Relaxed point defects in Ba3AlN3 (P63/m)

Each is one defect in a periodic cell, named by the atoms that it adds and removes. Nearby atoms may have rearranged, and its site needn't be the most stable one. Unless it was free, the lattice is the bulk crystal's, which may come from another functional.

One N vacancy (Al12Ba36N35, net moment 0.9 μB), relaxed in r2SCAN:
83
Lattice="0 0 -11.2573 0 -14.14 0 -12.2456 7.07 0" pbc="T T T"
Ba -1.69 -12.26 -9.85
Ba -5.131 -9.627 -9.85
N -7.168 -7.961 -9.85
Ba -9.558 -6.628 -9.85
Ba -1.423 -6.499 -9.85
Ba -5.755 -5 -9.85
N -11.5 -4.081 -9.85
N -3.238 -3.981 -9.85
Ba -9.078 -2.578 -9.85
Ba -0.903 -2.527 -9.85
Al -12.195 -2.391 -9.85
Al -4.03 -2.323 -9.85
N -5.864 -2.173 -9.85
N -11.175 -0.878 -9.85
N -2.977 -0.799 -9.85
Ba -5.488 0.457 -9.85
Ba -9.933 2.075 -9.85
N -7.44 3.03 -9.85
Al -8.236 4.689 -9.85
N -10.064 4.864 -9.85
N -2.247 -11.938 -7.083
Ba -6.752 -7.517 -7.057
N -1.066 -6.207 -7.062
Ba -3.146 -4.522 -7.053
Al -4.086 2.358 -7.058
N -4.852 -10.111 -7.03
N -9.239 -6.209 -7.034
N -6.343 -4.867 -7.045
Al -8.176 -4.707 -7.038
Ba -11.306 -4.511 -7.023
N -8.948 -3.031 -7.034
N -0.765 -3.034 -7.023
Ba -6.427 -2.109 -7.041
Ba -10.862 -0.463 -7.038
Ba -2.705 -0.47 -7.016
N -5.145 0.853 -7.038
N -10.411 2.18 -7.029
Al -12.243 2.363 -7.036
Ba -7.233 2.543 -7.032
Ba -10.506 4.971 -7.029
Ba -2.376 -9.152 -6.924
Ba -1.773 -12.059 -4.222
Ba -5.079 -9.641 -4.222
Al -0.04 -9.422 -4.222
N -1.881 -9.239 -4.222
N -7.11 -7.931 -4.222
Ba -9.548 -6.623 -4.222
Ba -1.393 -6.567 -4.222
Ba -5.829 -4.968 -4.222
N -11.544 -4.033 -4.222
N -3.317 -4.031 -4.222
Ba -9.137 -2.557 -4.222
Ba -0.952 -2.555 -4.222
Al -4.087 -2.357 -4.222
N -5.921 -2.182 -4.222
N -11.221 -0.856 -4.222
N -3.026 -0.848 -4.222
Ba -5.492 0.453 -4.222
Ba -9.918 2.104 -4.222
N -7.416 3.034 -4.222
Al -8.181 4.71 -4.222
N -10.012 4.885 -4.222
Ba -2.376 -9.152 -1.519
N -2.247 -11.938 -1.36
N -4.852 -10.111 -1.413
Ba -6.752 -7.517 -1.386
N -9.239 -6.209 -1.409
N -1.066 -6.207 -1.381
N -6.343 -4.867 -1.398
Al -8.176 -4.707 -1.405
Ba -11.306 -4.511 -1.42
Ba -3.146 -4.522 -1.39
N -8.948 -3.031 -1.409
N -0.765 -3.034 -1.42
Ba -6.427 -2.109 -1.402
Ba -10.862 -0.463 -1.405
Ba -2.705 -0.47 -1.427
N -5.145 0.853 -1.405
N -10.411 2.18 -1.414
Al -12.243 2.363 -1.407
Al -4.086 2.358 -1.385
Ba -7.233 2.543 -1.411
Ba -10.506 4.971 -1.414
